Relaxed structures from a DFT study of CO2 adsorbed on bare Ru(0001)

They can include metastable forms and reference structures, such as a clean host or a free molecule. Learned potentials proposed many of the starting structures, and made any amorphous part.

A slab (CO2Ru64), relaxed in r2SCAN+rVV10 with the first 32 atoms held:
67
Lattice="10.788 0 0 -5.394 9.3427 0 0 0 23" pbc="T T F"
Ru 0 1.557 5
Ru 2.697 1.557 5
Ru 5.394 1.557 5
Ru 8.091 1.557 5
Ru -1.349 3.893 5
Ru 1.349 3.893 5
Ru 4.045 3.893 5
Ru 6.743 3.893 5
Ru -2.697 6.229 5
Ru 0 6.229 5
Ru 2.697 6.229 5
Ru 5.394 6.229 5
Ru -4.045 8.564 5
Ru -1.349 8.564 5
Ru 1.349 8.564 5
Ru 4.045 8.564 5
Ru 1.349 0.779 7.126
Ru 4.045 0.779 7.126
Ru 6.743 0.779 7.126
Ru 9.44 0.779 7.126
Ru 0 3.114 7.126
Ru 2.697 3.114 7.126
Ru 5.394 3.114 7.126
Ru 8.091 3.114 7.126
Ru -1.349 5.45 7.126
Ru 1.349 5.45 7.126
Ru 4.045 5.45 7.126
Ru 6.743 5.45 7.126
Ru -2.697 7.786 7.126
Ru 0 7.786 7.126
Ru 2.697 7.786 7.126
Ru 5.394 7.786 7.126
Ru 2.71 1.555 9.242
Ru 5.401 1.551 9.246
Ru 8.1 1.555 9.249
Ru -1.34 3.889 9.233
Ru 1.354 3.89 9.242
Ru 4.053 3.888 9.244
Ru 6.761 3.894 9.249
Ru -2.683 6.224 9.25
Ru 5.405 6.223 9.244
Ru -4.037 8.564 9.247
Ru -1.339 8.563 9.248
Ru 1.361 8.56 9.249
Ru 4.056 8.558 9.249
Ru 0.012 1.557 9.257
Ru 0.002 6.226 9.262
Ru 2.706 6.222 9.251
Ru 1.354 0.787 11.286
Ru 4.064 0.798 11.295
Ru 6.747 0.78 11.291
Ru 9.449 0.778 11.294
Ru 0.009 3.099 11.29
Ru 2.7 3.113 11.295
Ru 5.399 3.113 11.295
Ru 8.085 3.09 11.293
Ru 4.061 5.446 11.292
Ru 6.705 5.417 11.29
Ru 1.38 5.452 11.294
Ru -2.712 7.814 11.318
Ru 0.055 7.819 11.289
Ru 2.703 7.777 11.297
Ru 5.378 7.787 11.287
Ru -1.303 5.431 11.422
C -1.923 6.376 13.144
O -2.556 7.391 13.466
O -1.326 5.448 13.692

A slab (CO2Ru64), relaxed in r2SCAN+rVV10 with the first 32 atoms held:
67
Lattice="10.788 0 0 -5.394 9.3427 0 0 0 23" pbc="T T F"
Ru 0 1.557 5
Ru 2.697 1.557 5
Ru 5.394 1.557 5
Ru 8.091 1.557 5
Ru -1.349 3.893 5
Ru 1.349 3.893 5
Ru 4.045 3.893 5
Ru 6.743 3.893 5
Ru -2.697 6.229 5
Ru 0 6.229 5
Ru 2.697 6.229 5
Ru 5.394 6.229 5
Ru -4.045 8.564 5
Ru -1.349 8.564 5
Ru 1.349 8.564 5
Ru 4.045 8.564 5
Ru 1.349 0.779 7.126
Ru 4.045 0.779 7.126
Ru 6.743 0.779 7.126
Ru 9.44 0.779 7.126
Ru 0 3.114 7.126
Ru 2.697 3.114 7.126
Ru 5.394 3.114 7.126
Ru 8.091 3.114 7.126
Ru -1.349 5.45 7.126
Ru 1.349 5.45 7.126
Ru 4.045 5.45 7.126
Ru 6.743 5.45 7.126
Ru -2.697 7.786 7.126
Ru 0 7.786 7.126
Ru 2.697 7.786 7.126
Ru 5.394 7.786 7.126
Ru -0.005 1.546 9.246
Ru 2.707 1.544 9.248
Ru 5.404 1.554 9.248
Ru 8.103 1.552 9.232
Ru 1.35 3.894 9.248
Ru 6.747 3.894 9.25
Ru 0.01 6.223 9.246
Ru 2.708 6.223 9.247
Ru 5.406 6.216 9.248
Ru -1.339 8.561 9.246
Ru 1.361 8.561 9.242
Ru 4.057 8.56 9.232
Ru -1.338 3.891 9.255
Ru 4.058 3.89 9.253
Ru -2.683 6.225 9.252
Ru -4.036 8.559 9.259
Ru 1.365 0.804 11.325
Ru 4.069 0.772 11.293
Ru 6.749 0.777 11.292
Ru 0.034 3.111 11.325
Ru 2.738 3.135 11.279
Ru 5.411 3.11 11.296
Ru 8.072 3.128 11.292
Ru -1.342 5.453 11.296
Ru 1.36 5.467 11.293
Ru 4.056 5.456 11.296
Ru 6.755 5.452 11.299
Ru -2.686 7.784 11.294
Ru 0.008 7.787 11.296
Ru 2.702 7.786 11.293
Ru 5.399 7.751 11.292
Ru 9.41 0.752 11.376
O 0.65 1.929 13.05
C -0.514 1.253 13.174
O 9.74 0.947 14.203

A slab (CO2Ru64), relaxed in r2SCAN+rVV10 with the first 32 atoms held:
67
Lattice="10.788 0 0 -5.394 9.3427 0 0 0 23" pbc="T T F"
Ru 0 1.557 5
Ru 2.697 1.557 5
Ru 5.394 1.557 5
Ru 8.091 1.557 5
Ru -1.349 3.893 5
Ru 1.349 3.893 5
Ru 4.045 3.893 5
Ru 6.743 3.893 5
Ru -2.697 6.229 5
Ru 0 6.229 5
Ru 2.697 6.229 5
Ru 5.394 6.229 5
Ru -4.045 8.564 5
Ru -1.349 8.564 5
Ru 1.349 8.564 5
Ru 4.045 8.564 5
Ru 1.349 0.779 7.126
Ru 4.045 0.779 7.126
Ru 6.743 0.779 7.126
Ru 9.44 0.779 7.126
Ru 0 3.114 7.126
Ru 2.697 3.114 7.126
Ru 5.394 3.114 7.126
Ru 8.091 3.114 7.126
Ru -1.349 5.45 7.126
Ru 1.349 5.45 7.126
Ru 4.045 5.45 7.126
Ru 6.743 5.45 7.126
Ru -2.697 7.786 7.126
Ru 0 7.786 7.126
Ru 2.697 7.786 7.126
Ru 5.394 7.786 7.126
Ru 2.704 1.551 9.248
Ru 5.405 1.551 9.247
Ru -1.338 3.886 9.245
Ru 1.358 3.887 9.246
Ru 4.055 3.888 9.245
Ru 6.752 3.887 9.245
Ru -2.687 6.223 9.246
Ru 0.008 6.223 9.246
Ru 2.707 6.224 9.248
Ru 5.403 6.225 9.248
Ru -4.037 8.559 9.245
Ru -1.339 8.558 9.246
Ru 1.359 8.559 9.244
Ru 4.055 8.558 9.25
Ru 0.01 1.552 9.252
Ru 8.101 1.552 9.255
Ru 1.365 0.777 11.295
Ru 4.052 0.775 11.296
Ru 6.732 0.774 11.293
Ru 9.447 0.773 11.32
Ru 0.013 3.124 11.293
Ru 2.699 3.11 11.296
Ru 5.4 3.11 11.296
Ru 8.09 3.126 11.295
Ru -1.343 5.443 11.298
Ru 1.351 5.447 11.296
Ru 4.051 5.449 11.296
Ru 6.748 5.448 11.296
Ru -2.695 7.784 11.297
Ru 0.009 7.786 11.297
Ru 2.695 7.772 11.294
Ru 5.405 7.772 11.293
O 9.443 0.77 13.951
C 8.878 1.726 14.313
O 8.321 2.667 14.692

A slab (CO2Ru64), relaxed in rev-vdW-DF2 with the first 32 atoms held:
67
Lattice="10.8452 0 0 -5.4226 9.3922 0 0 0 23.1219" pbc="T T F"
Ru 0 1.565 5.027
Ru 2.711 1.565 5.027
Ru 5.423 1.565 5.027
Ru 8.134 1.565 5.027
Ru -1.356 3.914 5.027
Ru 1.356 3.914 5.027
Ru 4.066 3.914 5.027
Ru 6.779 3.914 5.027
Ru -2.711 6.262 5.027
Ru 0 6.262 5.027
Ru 2.711 6.262 5.027
Ru 5.423 6.262 5.027
Ru -4.066 8.609 5.027
Ru -1.356 8.609 5.027
Ru 1.356 8.609 5.027
Ru 4.066 8.609 5.027
Ru 1.356 0.783 7.164
Ru 4.066 0.783 7.164
Ru 6.779 0.783 7.164
Ru 9.49 0.783 7.164
Ru 0 3.131 7.164
Ru 2.711 3.131 7.164
Ru 5.423 3.131 7.164
Ru 8.134 3.131 7.164
Ru -1.356 5.479 7.164
Ru 1.356 5.479 7.164
Ru 4.066 5.479 7.164
Ru 6.779 5.479 7.164
Ru -2.711 7.827 7.164
Ru 0 7.827 7.164
Ru 2.711 7.827 7.164
Ru 5.423 7.827 7.164
Ru 0.006 1.562 9.287
Ru 2.718 1.56 9.282
Ru 5.432 1.559 9.297
Ru 8.137 1.557 9.297
Ru -1.347 3.915 9.297
Ru 1.361 3.91 9.295
Ru 4.079 3.913 9.301
Ru 6.788 3.908 9.298
Ru -2.701 6.257 9.297
Ru 0.004 6.258 9.291
Ru 2.718 6.258 9.297
Ru 5.429 6.252 9.301
Ru -4.059 8.607 9.282
Ru -1.351 8.607 9.294
Ru 1.361 8.608 9.291
Ru 4.072 8.607 9.295
Ru 8.109 3.146 11.35
Ru 1.37 5.503 11.349
Ru 2.697 7.803 11.35
Ru 9.472 0.733 11.38
Ru 1.389 0.764 11.417
Ru 4.059 0.774 11.356
Ru 6.762 0.781 11.356
Ru 5.438 3.123 11.356
Ru 0.034 3.171 11.38
Ru 2.745 3.151 11.351
Ru -1.362 5.494 11.355
Ru 4.071 5.477 11.355
Ru 6.793 5.47 11.356
Ru -2.707 7.838 11.356
Ru -0.001 7.828 11.359
Ru 5.422 7.787 11.35
C 0.2 1.449 12.99
O 10.084 0.689 13.413
O 0.375 2.663 13.413

A slab (CO2Ru64), relaxed in vdW-DF2 with the first 32 atoms held:
67
Lattice="11.1785 0 0 -5.5893 9.6809 0 0 0 23.8326" pbc="T T F"
Ru 0 1.613 5.181
Ru 2.795 1.613 5.181
Ru 5.589 1.613 5.181
Ru 8.384 1.613 5.181
Ru -1.398 4.034 5.181
Ru 1.398 4.034 5.181
Ru 4.191 4.034 5.181
Ru 6.987 4.034 5.181
Ru -2.795 6.455 5.181
Ru 0 6.455 5.181
Ru 2.795 6.455 5.181
Ru 5.589 6.455 5.181
Ru -4.191 8.874 5.181
Ru -1.398 8.874 5.181
Ru 1.398 8.874 5.181
Ru 4.191 8.874 5.181
Ru 1.398 0.807 7.384
Ru 4.191 0.807 7.384
Ru 6.987 0.807 7.384
Ru 9.782 0.807 7.384
Ru 0 3.227 7.384
Ru 2.795 3.227 7.384
Ru 5.589 3.227 7.384
Ru 8.384 3.227 7.384
Ru -1.398 5.647 7.384
Ru 1.398 5.647 7.384
Ru 4.191 5.647 7.384
Ru 6.987 5.647 7.384
Ru -2.795 8.068 7.384
Ru 0 8.068 7.384
Ru 2.795 8.068 7.384
Ru 5.589 8.068 7.384
Ru 0.007 1.61 9.574
Ru 2.797 1.606 9.569
Ru 5.599 1.607 9.583
Ru 8.387 1.603 9.587
Ru -1.386 4.037 9.586
Ru 1.402 4.032 9.58
Ru 4.205 4.034 9.585
Ru 6.997 4.028 9.582
Ru -2.784 6.449 9.583
Ru 5.595 6.442 9.585
Ru 0.003 6.452 9.576
Ru 2.801 6.451 9.581
Ru -4.184 8.876 9.569
Ru -1.394 8.873 9.58
Ru 1.401 8.873 9.576
Ru 4.196 8.871 9.58
Ru 9.754 0.745 11.725
Ru 4.178 0.797 11.703
Ru 6.969 0.805 11.704
Ru 5.608 3.218 11.702
Ru 8.355 3.244 11.696
Ru 0.04 3.281 11.725
Ru 2.835 3.253 11.693
Ru 4.195 5.646 11.7
Ru 7.004 5.636 11.702
Ru -1.405 5.663 11.704
Ru 1.411 5.674 11.695
Ru 2.778 8.043 11.695
Ru 5.587 8.019 11.693
Ru -2.793 8.085 11.703
Ru -0.002 8.069 11.705
Ru 1.435 0.785 11.785
C 0.232 1.479 13.423
O 10.453 0.713 13.831
O 0.414 2.692 13.831
